Relaxed structures from a DFT study of these cases:
- an O vacancy near the interface of amorphous Al2O3 on amorphous In3GaZn2O8
- an O vacancy with added H near the interface of amorphous Al2O3 on amorphous In3GaZn2O8

They can include metastable forms and reference structures, such as a clean host or a free molecule. Learned potentials proposed many of the starting structures, and made any amorphous part.

A periodic cell (Al52Ga10HIn30O157Zn20, charge +1), relaxed in r2SCAN:
270
Lattice="11 0 0 0 11 0 0 0 26.1985" pbc="T T T"
O 7.534 9.468 0.248
O 0.336 10.069 0.202
In 8.25 3.507 0.388
In 2.554 3.761 0.63
O 5.554 7.154 0.625
Zn 6.916 0.229 0.806
Zn 3.582 0.351 0.762
O 9.221 5.18 1.012
Ga 5.738 5.265 1.046
In 3.477 7.458 1.092
In 9.391 9.109 1.087
O 5.974 3.19 1.155
O 1.324 7.729 1.155
O 3.859 5.221 1.415
In 0.089 6.03 1.414
Zn 0.057 2.443 1.608
O 9.19 2.243 1.717
O 3.277 9.684 1.731
O 3.303 2.051 1.903
Zn 1.34 9.709 1.946
O 1.037 4.004 2.268
O 5.861 0.118 2.444
O 9.448 7.493 2.424
O 0.872 0.805 2.55
O 8.865 10.522 2.583
Zn 8.458 5.73 2.713
In 5.336 2.129 2.807
O 6.523 5.633 2.77
O 3.957 7.277 3.158
Zn 4.143 5.204 3.407
Ga 10.344 0.113 3.496
Ga 2.351 1.545 3.451
Zn 8.89 2.746 3.535
In 4.309 9.479 3.55
O 0.583 6.532 3.635
O 0.255 9.453 3.631
O 7.175 1.988 3.944
O 9.454 4.524 4.027
Ga 10.202 7.752 4.13
O 4.716 3.542 4.227
O 6.168 8.942 4.224
In 7.286 10.712 4.15
O 3.585 0.404 4.269
In 0.661 4.46 4.325
Zn 2.337 7.142 4.283
O 10.051 1.507 4.615
In 6.424 6.906 4.576
O 2.671 5.31 4.826
O 1.786 2.591 4.86
O 8.549 7.145 5.037
O 2.994 8.733 5.217
Zn 1.213 9.483 5.355
In 6.364 2.895 5.641
O 8.849 10.165 5.594
O 6.862 5.008 5.7
O 10.86 8.123 5.915
Zn 4.351 0.519 6.04
O 6.395 0.516 6.007
In 3.209 3.865 6.122
In 8.974 5.042 6.062
O 0.12 4.843 6.345
O 5.22 6.991 6.319
In 9.151 1.049 6.475
Zn 1.222 1.562 6.464
O 4.572 2.384 6.63
O 8.193 2.985 6.774
O 1.313 10.649 6.835
In 8.875 8.435 6.866
Zn 0.422 6.593 7.061
In 3.921 8.316 7.132
Zn 5.883 5.502 7.332
O 10.687 1.808 7.553
O 4.325 10.36 7.64
O 2.159 2.849 7.673
O 9.392 6.476 7.667
O 1.819 7.804 7.866
In 6.45 10.802 8.035
O 4.209 4.734 8.095
O 7.209 8.793 8.088
Ga 0.958 9.512 8.2
O 8.372 0.598 8.415
In 4.017 2.588 8.7
O 10.207 9.232 8.824
O 5.966 1.76 8.941
In 7.814 2.807 8.873
O 6.88 4.846 8.938
In 0.41 3.05 8.968
Zn 8.667 5.659 9.251
O 4.388 8.117 9.281
O 9.538 3.92 9.686
Zn 2.364 7.574 9.789
O 1.82 9.735 9.836
In 3.954 10.192 9.887
In 6.586 8.25 10.021
O 3.226 1.168 10.054
In 4.902 5.211 10.053
In 9.292 0.113 10.195
O 1.823 3.682 10.336
Ga 10.198 8.097 10.343
O 6.069 10.304 10.251
O 8.548 7.234 10.45
O 10.822 1.475 10.473
O 0.593 6.955 10.562
Zn 1.443 0.477 10.678
O 4.654 3.28 10.751
Zn 6.031 1.701 10.95
O 8.022 1.765 10.89
O 3.256 6.325 11.017
O 6.051 6.503 11.197
Ga 3.008 2.689 11.529
In 1.484 5.298 11.629
O 9.902 9.529 11.574
In 9.459 3.026 11.757
O 3.727 9.558 12.014
Zn 7.9 6.347 12.13
In 4.494 7.498 12.303
O 2.058 1.28 12.361
O 10.87 4.359 12.567
O 7.99 4.474 12.578
O 6.261 8.633 12.607
O 5.332 1.301 12.704
O 2.836 4.082 12.767
Zn 5.511 10.409 12.764
O 9.966 1.538 13.346
Ga 9.935 8.873 13.331
O 8.678 7.5 13.539
In 2.421 9.431 13.618
Ga 0.797 1.376 13.655
O 0.626 8.184 13.707
O 3.372 7.528 13.994
Ga 5.78 2.178 14.232
H 5.146 3.683 14.182
Al 0.113 4.256 14.295
Al 7.95 4.255 14.301
Zn 3.483 4.379 14.453
In 7.113 8.537 14.53
O 7.566 2.561 14.596
O 6.358 10.474 14.647
O 1.2 10.837 14.562
O 0.935 2.798 14.785
O 1.299 5.439 14.76
O 9.372 9.879 14.824
O 9.539 4.648 15.034
Al 0.832 7.096 15.099
In 9.055 1.082 15.213
O 7.216 5.575 15.299
O 3.122 9.445 15.663
O 3.987 5.758 15.822
O 5.184 1.577 15.927
O 10.259 7.256 15.904
O 5.618 7.65 15.871
Al 3.664 7.675 15.85
Al 8.873 6.129 16.028
Al 6.096 0.069 16.265
O 2.928 3.532 16.292
Al 5.697 5.812 16.348
Al 9.76 8.941 16.331
Al 1.817 10.489 16.263
O 1.97 7.119 16.416
Al 1.167 2.608 16.587
Al 2.193 5.257 16.576
O 8.093 8.225 16.577
O 10.304 2.06 16.679
O 7.793 0.358 16.782
O 2.03 1.108 16.865
O 0.273 9.713 16.937
Al 4.442 2.856 16.979
O 0.534 4.284 17.095
O 5.671 4.146 17.158
O 5.497 9.823 17.348
Al 9.728 3.583 17.432
O 8.813 5.152 17.51
Al 6.485 8.219 17.461
O 7.977 2.865 17.829
O 6.55 6.367 17.927
O 3.954 7.75 17.867
Al 7.193 4.437 18.092
O 2.584 10.223 18.198
Al 7.873 1.208 18.347
Al 4.103 9.41 18.349
O 2.485 5.309 18.353
O 4.146 2.012 18.467
Al 2.487 1.093 18.726
O 1.367 2.556 18.748
Al 0.821 9.601 18.675
Al 2.699 6.963 18.859
Al 1.081 4.381 19.051
O 6.42 0.59 19.154
O 10.12 3.473 19.214
O 1.311 7.988 19.166
O 6.795 8.535 19.207
O 9.296 0.858 19.349
O 10.123 9.084 19.252
O 10.991 5.739 19.447
O 0.779 0.206 19.539
Al 10.837 1.845 19.541
Al 7.168 6.799 19.672
O 7.439 4.75 19.848
Al 10.633 7.428 19.902
Al 5.03 1.544 19.976
Al 9.383 5.036 19.967
O 8.879 6.81 20.012
O 4.507 9.379 20.133
Al 6.346 9.986 20.288
Al 9.444 10.334 20.259
O 3.301 0.878 20.415
O 3.402 6.78 20.486
O 1.824 4.292 20.848
O 5.894 6.405 20.86
O 5.871 2.842 20.956
O 7.937 10.207 21.065
O 0.416 1.904 21.261
Al 6.084 4.65 21.311
Al 4.78 7.769 21.269
O 5.531 0.375 21.387
Al 0.931 0.191 21.463
O 2.042 9.814 21.537
Al 3.759 10.478 21.492
O 9.776 4.652 21.648
Al 2.906 5.504 21.587
O 0.091 7.439 21.621
O 10.384 10.405 21.727
O 6.128 8.793 21.948
Al 1.352 3.102 22.067
O 4.322 4.59 22.185
Al 6.457 1.689 22.295
Al 1.655 8.15 22.373
Al 0.066 5.764 22.528
O 3.59 8.259 22.564
O 8.127 2.266 22.675
Al 7.514 9.566 22.657
O 7.138 4.844 22.82
O 1.851 6.3 22.756
O 2.739 2.419 22.991
Al 8.755 4.043 22.958
O 0.615 4.05 23.309
O 3.942 10.905 23.301
O 0.988 0.417 23.422
Al 10.414 9.991 23.426
Al 4.107 3.42 23.507
O 8.939 8.895 23.472
O 6.995 0.076 23.573
O 5.55 2.396 23.682
O 9.829 5.894 23.813
Al 2.618 0.87 23.876
O 0.706 8.796 23.855
O 4.958 6.412 24.094
Al 6.513 5.75 24.233
Al 4.1 7.887 24.198
Al 8.485 1.462 24.252
Al 9.214 7.379 24.432
Al 5.373 10.785 24.354
O 9.798 0.31 24.562
O 9.298 3.352 24.582
O 7.514 7.103 24.838
O 5.347 9.078 24.807
Al 0.026 3.872 24.941
O 3.978 3.394 25.292
O 2.779 8.039 25.338
Al 0.493 0.614 25.357
O 2.313 0.641 25.554
Al 5.654 2.587 25.591
O 6.565 4.59 25.572
Al 0.984 8.406 25.621
O 7.427 1.774 25.656
O 5.156 0.757 25.829
O 0.41 2.344 25.844
O 10.224 7.775 25.819
Al 6.514 8.202 25.824
O 0.99 4.959 25.955

A periodic cell (Al52Ga10HIn30O157Zn20, net moment 1 μB), relaxed in r2SCAN:
270
Lattice="11 0 0 0 11 0 0 0 26.1985" pbc="T T T"
O 7.537 9.473 0.235
O 0.339 10.066 0.189
In 8.229 3.516 0.407
In 2.554 3.755 0.637
O 5.54 7.159 0.607
Zn 6.941 0.24 0.809
Zn 3.592 0.349 0.766
O 9.222 5.187 0.995
Ga 5.731 5.271 1.042
O 5.972 3.187 1.147
In 3.464 7.459 1.09
O 1.312 7.727 1.143
In 9.391 9.105 1.087
O 3.854 5.223 1.407
In 0.095 6.017 1.427
Zn 0.051 2.427 1.619
O 9.182 2.246 1.713
O 3.273 9.68 1.722
O 3.296 2.048 1.896
Zn 1.336 9.713 1.946
O 1.031 3.995 2.262
O 5.862 0.123 2.423
O 9.45 7.489 2.415
O 0.867 0.794 2.553
O 8.864 10.528 2.566
O 6.526 5.634 2.749
Zn 8.46 5.731 2.709
In 5.331 2.127 2.807
O 3.945 7.274 3.149
Zn 4.144 5.211 3.409
Ga 10.334 0.098 3.514
Ga 2.349 1.539 3.452
Zn 8.886 2.744 3.539
O 0.582 6.522 3.623
O 0.251 9.442 3.623
In 4.302 9.471 3.55
O 7.171 1.986 3.938
O 9.454 4.525 4.017
Ga 10.202 7.742 4.127
In 7.281 10.712 4.145
O 4.718 3.548 4.215
O 6.173 8.936 4.19
O 3.599 0.408 4.255
In 0.66 4.449 4.329
Zn 2.332 7.14 4.293
O 10.055 1.514 4.609
In 6.429 6.905 4.575
O 2.666 5.306 4.817
O 1.789 2.588 4.859
O 8.552 7.144 5.028
O 2.992 8.735 5.209
Zn 1.208 9.479 5.356
In 6.359 2.896 5.639
O 8.868 10.168 5.566
O 6.859 5.01 5.691
O 10.867 8.111 5.905
Zn 4.348 0.516 6.039
O 6.394 0.509 6
In 3.207 3.881 6.135
In 8.972 5.039 6.062
O 0.118 4.838 6.343
O 5.21 6.991 6.305
In 9.149 1.051 6.473
Zn 1.23 1.558 6.466
O 4.565 2.383 6.621
O 8.193 2.988 6.765
O 1.321 10.644 6.833
In 8.885 8.443 6.864
Zn 0.418 6.587 7.073
In 3.918 8.316 7.136
Zn 5.886 5.514 7.328
O 10.691 1.797 7.549
O 4.321 10.363 7.642
O 2.154 2.853 7.674
O 9.39 6.476 7.661
O 1.82 7.801 7.866
In 6.445 10.806 8.038
O 4.208 4.731 8.085
O 7.204 8.799 8.069
Ga 0.957 9.509 8.202
O 8.366 0.611 8.413
In 4.011 2.586 8.698
O 10.204 9.219 8.812
O 5.956 1.762 8.941
In 7.808 2.812 8.867
O 6.878 4.852 8.933
In 0.4 3.052 8.963
Zn 8.666 5.665 9.249
O 4.387 8.114 9.285
O 9.536 3.928 9.685
Zn 2.367 7.57 9.789
O 1.816 9.736 9.84
In 3.947 10.195 9.889
In 4.906 5.217 10.046
In 6.591 8.247 10.007
O 3.211 1.174 10.058
In 9.261 0.111 10.213
O 1.816 3.676 10.338
Ga 10.203 8.098 10.342
O 6.062 10.302 10.27
O 10.799 1.484 10.48
O 8.553 7.231 10.458
O 0.599 6.954 10.565
Zn 1.418 0.477 10.672
O 4.647 3.285 10.755
O 8.006 1.784 10.896
Zn 6.023 1.731 10.954
O 3.259 6.319 11.024
O 6.056 6.499 11.208
Ga 2.999 2.682 11.524
In 1.482 5.295 11.621
O 9.924 9.518 11.591
In 9.462 3.032 11.749
O 3.731 9.556 12.02
Zn 7.896 6.345 12.133
In 4.498 7.499 12.301
O 2.049 1.269 12.361
O 10.868 4.365 12.577
O 7.995 4.472 12.595
O 6.267 8.629 12.624
O 5.33 1.301 12.712
Zn 5.535 10.41 12.727
O 2.819 4.066 12.777
Ga 9.941 8.852 13.336
O 9.962 1.537 13.355
O 8.684 7.478 13.569
In 2.424 9.432 13.618
Ga 0.791 1.371 13.653
O 0.635 8.179 13.733
O 3.378 7.528 14.002
Ga 5.785 2.167 14.239
H 5.149 3.674 14.208
Al 7.958 4.248 14.313
Al 0.117 4.253 14.3
Zn 3.495 4.376 14.445
In 7.119 8.543 14.531
O 7.567 2.557 14.618
O 6.375 10.486 14.649
O 1.202 10.837 14.572
O 0.932 2.791 14.791
O 1.303 5.431 14.783
O 9.376 9.867 14.833
O 9.545 4.636 15.059
Al 0.842 7.091 15.117
In 9.057 1.07 15.214
O 7.22 5.561 15.317
O 3.123 9.442 15.675
O 3.991 5.751 15.824
Al 3.669 7.672 15.847
O 5.187 1.571 15.941
O 10.272 7.247 15.929
O 5.622 7.645 15.877
Al 8.873 6.135 16.036
Al 6.105 0.066 16.268
O 2.93 3.524 16.298
Al 9.766 8.934 16.336
Al 1.816 10.488 16.263
Al 5.699 5.807 16.35
O 1.982 7.113 16.433
Al 1.167 2.602 16.587
Al 2.203 5.248 16.576
O 8.1 8.209 16.587
O 10.306 2.052 16.689
O 7.802 0.35 16.792
O 2.031 1.104 16.876
O 0.277 9.711 16.945
Al 4.444 2.851 16.985
O 0.538 4.276 17.104
O 5.668 4.143 17.17
O 5.503 9.82 17.349
Al 9.731 3.585 17.423
O 8.817 5.156 17.524
Al 6.486 8.213 17.462
O 7.978 2.866 17.827
O 6.55 6.362 17.933
O 3.962 7.747 17.874
Al 7.194 4.437 18.093
O 2.586 10.222 18.211
Al 7.875 1.21 18.348
Al 4.105 9.408 18.344
O 2.489 5.302 18.357
O 4.146 2.011 18.476
Al 2.488 1.093 18.733
Al 0.824 9.602 18.68
O 1.371 2.555 18.759
Al 2.697 6.962 18.851
Al 1.079 4.379 19.047
O 6.42 0.592 19.153
O 10.12 3.472 19.21
O 1.31 7.987 19.166
O 6.795 8.533 19.207
O 10.124 9.086 19.256
O 9.294 0.862 19.355
O 10.991 5.742 19.439
O 0.776 0.208 19.544
Al 10.836 1.848 19.541
Al 7.166 6.797 19.673
O 7.439 4.748 19.85
Al 10.632 7.428 19.898
Al 5.031 1.544 19.982
Al 9.383 5.035 19.954
O 8.878 6.81 20.01
O 4.506 9.379 20.13
Al 6.345 9.986 20.284
Al 9.444 10.337 20.261
O 3.297 0.88 20.423
O 3.397 6.781 20.483
O 1.815 4.298 20.852
O 5.889 6.401 20.855
O 5.876 2.838 20.96
O 7.935 10.207 21.061
O 0.411 1.907 21.264
Al 6.085 4.646 21.31
Al 4.777 7.768 21.265
O 5.53 0.372 21.382
Al 0.93 0.195 21.468
O 2.037 9.813 21.53
Al 3.756 10.474 21.492
O 9.783 4.651 21.634
Al 2.902 5.506 21.584
O 0.087 7.439 21.617
O 10.382 10.41 21.729
O 6.128 8.789 21.941
Al 1.343 3.107 22.071
O 4.318 4.588 22.176
Al 6.468 1.68 22.305
Al 1.651 8.154 22.37
Al 0.06 5.766 22.52
O 3.587 8.266 22.558
O 8.132 2.285 22.679
Al 7.505 9.573 22.654
O 7.136 4.855 22.816
O 1.846 6.303 22.755
O 2.733 2.428 22.991
Al 8.765 4.081 22.965
O 0.603 4.055 23.314
O 3.939 10.909 23.296
O 0.995 0.421 23.417
Al 10.405 9.994 23.427
Al 4.107 3.424 23.504
O 8.93 8.9 23.466
O 6.978 0.082 23.554
O 5.548 2.401 23.677
O 9.789 5.891 23.782
O 0.7 8.8 23.846
Al 2.622 0.878 23.875
O 4.946 6.413 24.071
Al 6.501 5.756 24.229
Al 4.095 7.89 24.194
Al 8.522 1.516 24.26
Al 9.198 7.381 24.423
Al 5.37 10.79 24.351
O 9.803 0.323 24.555
O 9.303 3.355 24.585
O 7.5 7.111 24.83
O 5.342 9.081 24.798
Al 0.033 3.858 24.952
O 3.974 3.396 25.286
O 2.77 8.038 25.328
Al 0.501 0.608 25.357
O 2.319 0.641 25.552
O 7.431 1.781 25.647
Al 5.651 2.586 25.586
O 6.556 4.596 25.565
Al 0.976 8.404 25.615
O 5.155 0.762 25.819
O 0.41 2.333 25.847
O 10.215 7.779 25.798
Al 6.507 8.212 25.823
O 0.991 4.956 25.952

A periodic cell (Al52Ga10HIn30O157Zn20, charge +1), relaxed in r2SCAN:
270
Lattice="11 0 0 0 11 0 0 0 26.1985" pbc="T T T"
O 0.365 10.127 0.193
In 8.294 3.507 0.317
O 7.526 9.459 0.252
In 2.536 3.767 0.603
O 5.565 7.123 0.601
Zn 6.891 0.212 0.828
Zn 3.559 0.38 0.765
Ga 5.736 5.237 1.049
O 9.25 5.19 0.984
In 3.49 7.46 1.089
In 9.389 9.146 1.114
O 5.962 3.184 1.153
O 1.342 7.769 1.169
O 3.854 5.218 1.411
In 0.107 6.063 1.423
Zn 0.041 2.49 1.575
O 9.175 2.268 1.708
O 3.281 9.707 1.723
O 3.296 2.073 1.905
Zn 1.341 9.747 1.944
O 1.033 4.027 2.269
O 9.432 7.509 2.434
O 5.846 0.125 2.463
O 0.858 0.843 2.541
O 8.849 10.558 2.585
Zn 8.46 5.731 2.676
In 5.325 2.143 2.813
O 6.529 5.63 2.764
O 3.964 7.287 3.153
Ga 2.338 1.572 3.448
Zn 4.118 5.207 3.399
Ga 10.338 0.151 3.487
Zn 8.869 2.769 3.521
In 4.308 9.501 3.543
O 0.578 6.555 3.636
O 0.24 9.483 3.623
O 7.164 2 3.949
O 9.444 4.544 4.019
Ga 10.189 7.767 4.134
O 4.705 3.557 4.232
O 6.163 8.951 4.221
In 7.277 10.725 4.164
O 3.566 0.422 4.269
In 0.648 4.475 4.322
Zn 2.336 7.159 4.274
O 10.034 1.534 4.614
In 6.416 6.91 4.563
O 2.66 5.327 4.825
O 1.774 2.609 4.864
O 8.537 7.162 5.048
O 2.989 8.749 5.208
Zn 1.206 9.502 5.342
In 6.354 2.907 5.646
O 8.838 10.182 5.601
O 6.852 5.019 5.7
O 10.853 8.144 5.912
Zn 4.333 0.532 6.04
O 6.377 0.528 6.009
In 3.201 3.88 6.118
In 8.963 5.062 6.055
O 0.106 4.857 6.34
O 5.215 7.005 6.313
In 9.145 1.068 6.474
Zn 1.218 1.573 6.464
O 4.561 2.396 6.633
O 8.187 3 6.777
O 1.32 10.659 6.83
In 8.864 8.45 6.867
Zn 0.413 6.608 7.054
In 3.914 8.329 7.125
Zn 5.874 5.518 7.329
O 10.686 1.796 7.565
O 4.315 10.372 7.641
O 2.148 2.867 7.672
O 9.388 6.492 7.669
O 1.813 7.817 7.861
In 6.438 10.815 8.035
O 4.202 4.746 8.096
O 7.201 8.809 8.092
Ga 0.952 9.525 8.194
O 8.36 0.612 8.413
In 4.004 2.602 8.701
O 10.201 9.249 8.823
O 5.954 1.773 8.942
In 7.803 2.819 8.873
O 6.874 4.859 8.936
In 0.402 3.059 8.966
Zn 8.661 5.67 9.247
O 4.379 8.127 9.278
O 9.531 3.93 9.683
Zn 2.36 7.582 9.782
O 1.811 9.747 9.833
In 3.943 10.201 9.886
In 6.578 8.261 10.022
O 3.217 1.179 10.056
In 4.9 5.219 10.051
In 9.288 0.121 10.186
O 1.819 3.687 10.334
Ga 10.193 8.108 10.339
O 6.055 10.315 10.257
O 8.542 7.245 10.449
O 10.812 1.487 10.478
O 0.589 6.966 10.558
Zn 1.433 0.486 10.679
O 4.646 3.29 10.755
Zn 6.023 1.71 10.949
O 8.015 1.771 10.889
O 3.25 6.332 11.016
O 6.045 6.513 11.195
Ga 3.001 2.696 11.531
In 1.479 5.306 11.62
O 9.9 9.538 11.573
In 9.456 3.03 11.752
O 3.717 9.562 12.015
Zn 7.895 6.353 12.126
In 4.487 7.504 12.302
O 2.049 1.285 12.364
O 10.868 4.363 12.56
O 7.982 4.478 12.569
O 6.253 8.639 12.61
O 5.323 1.307 12.704
O 2.82 4.086 12.772
Zn 5.505 10.415 12.756
Ga 9.93 8.879 13.328
O 9.958 1.547 13.352
O 8.672 7.506 13.538
In 2.414 9.432 13.62
Ga 0.788 1.377 13.658
O 0.619 8.184 13.712
O 3.367 7.528 13.996
Ga 5.772 2.181 14.232
H 5.137 3.686 14.186
Al 0.11 4.255 14.287
Al 7.942 4.258 14.291
Zn 3.479 4.389 14.452
In 7.107 8.543 14.531
O 7.558 2.567 14.598
O 6.353 10.482 14.645
O 1.191 10.837 14.565
O 0.922 2.798 14.794
O 1.29 5.437 14.774
O 9.37 9.886 14.822
O 9.535 4.654 15.013
Al 0.824 7.097 15.105
In 9.047 1.089 15.217
O 7.211 5.575 15.296
O 3.112 9.445 15.666
O 3.983 5.758 15.826
O 5.175 1.58 15.928
O 10.248 7.255 15.907
Al 3.659 7.676 15.851
O 5.614 7.651 15.873
Al 8.877 6.111 16.015
Al 6.089 0.071 16.262
O 2.917 3.532 16.298
Al 5.696 5.814 16.349
Al 9.75 8.944 16.327
Al 1.805 10.487 16.265
O 1.965 7.12 16.42
Al 1.154 2.607 16.593
Al 2.185 5.256 16.578
O 8.082 8.25 16.578
O 10.292 2.061 16.695
O 7.783 0.364 16.786
O 2.014 1.104 16.872
O 0.263 9.71 16.945
Al 4.434 2.858 16.98
O 0.522 4.282 17.116
O 5.666 4.147 17.164
O 5.491 9.828 17.35
Al 9.72 3.578 17.462
O 8.806 5.143 17.5
Al 6.481 8.225 17.461
O 7.969 2.86 17.851
O 6.553 6.367 17.929
O 3.953 7.754 17.866
Al 7.192 4.436 18.095
O 2.575 10.217 18.203
Al 7.867 1.2 18.357
O 2.479 5.311 18.354
Al 4.099 9.412 18.352
O 4.136 2.003 18.463
Al 2.475 1.085 18.729
Al 0.814 9.595 18.682
O 1.357 2.552 18.757
Al 2.699 6.965 18.854
Al 1.083 4.379 19.059
O 6.417 0.577 19.171
O 10.104 3.469 19.249
O 1.306 7.98 19.169
O 6.798 8.535 19.208
O 10.124 9.079 19.274
O 9.289 0.852 19.363
O 0.774 0.204 19.55
O 10.988 5.726 19.488
Al 10.831 1.841 19.552
Al 7.172 6.801 19.669
O 7.441 4.745 19.854
Al 10.636 7.424 19.92
Al 5.014 1.525 19.964
Al 9.379 5.034 20.016
O 8.879 6.808 20.029
O 4.509 9.375 20.137
Al 6.349 9.975 20.301
Al 9.444 10.331 20.276
O 3.304 0.859 20.415
O 3.415 6.778 20.474
O 1.841 4.283 20.837
O 5.859 2.837 20.93
O 5.897 6.401 20.854
O 7.938 10.195 21.084
O 0.412 1.907 21.271
Al 6.072 4.649 21.296
Al 4.783 7.763 21.264
O 5.525 0.362 21.406
Al 0.926 0.194 21.476
O 2.032 9.813 21.544
Al 3.751 10.456 21.509
Al 2.92 5.498 21.569
O 0.098 7.434 21.637
O 9.732 4.678 21.722
O 10.382 10.408 21.744
O 6.137 8.773 21.943
Al 1.373 3.098 22.064
O 4.33 4.578 22.169
Al 6.41 1.7 22.261
Al 1.665 8.152 22.383
Al 0.111 5.769 22.555
O 3.606 8.282 22.559
O 8.103 2.161 22.674
O 1.898 6.316 22.742
Al 7.532 9.508 22.661
O 7.127 4.789 22.804
Al 8.689 3.892 22.909
O 2.762 2.405 22.965
O 0.67 4.071 23.292
O 3.933 10.894 23.324
O 0.986 0.424 23.434
Al 10.436 9.982 23.442
Al 4.111 3.418 23.501
O 8.967 8.865 23.477
O 7.009 -0.001 23.623
O 5.55 2.378 23.674
Al 2.618 0.884 23.884
O 0.728 8.798 23.867
O 10.088 5.954 23.979
O 4.99 6.407 24.052
Al 8.35 1.251 24.228
Al 6.535 5.722 24.222
Al 4.11 7.866 24.19
Al 5.359 10.753 24.376
O 9.27 3.475 24.547
Al 9.274 7.379 24.479
O 9.784 0.289 24.564
O 7.557 7.069 24.827
O 5.361 9.046 24.805
Al 10.971 4.064 24.898
O 3.985 3.402 25.279
O 2.796 8.041 25.338
Al 0.47 0.698 25.353
O 2.296 0.755 25.568
Al 5.654 2.59 25.596
O 6.561 4.562 25.56
Al 1.002 8.444 25.639
O 7.421 1.754 25.651
O 5.148 0.748 25.833
O 0.349 2.444 25.805
Al 6.538 8.171 25.814
O 10.231 7.848 25.872
O 1.031 5.026 25.964
